Relaxed point defects in Ca5BiPd2 (I4/mcm)

Each is one defect in a periodic cell, named by the atoms that it adds and removes. Nearby atoms may have rearranged, and its site needn't be the most stable one. Unless it was free, the lattice is the bulk crystal's, which may come from another functional.

One interstitial H atom (Bi2Ca10HPd4), relaxed in r2SCAN with the lattice free:
17
Lattice="-7.9251 0 0 0 -7.9251 0 11.8877 11.8877 7.19" pbc="T T T"
Pd -2.962 -6.909 0.003
Ca -3.963 -3.947 0.027
Pd -4.964 -0.985 0.003
Ca 0 0.016 0.027
Pd -6.925 -4.947 0.05
Pd -1.001 -2.946 0.05
Ca 1.3 -2.647 1.964
Ca -2.705 -1.242 2.015
Ca 2.704 1.274 2.015
Ca -1.3 2.678 1.964
Bi 0 0.016 3.622
H 3.962 0.016 3.622
Bi 3.962 3.978 3.622
Ca 5.22 1.274 5.228
Ca 2.704 6.683 5.228
Ca 1.3 2.678 5.279
Ca 6.625 5.278 5.279
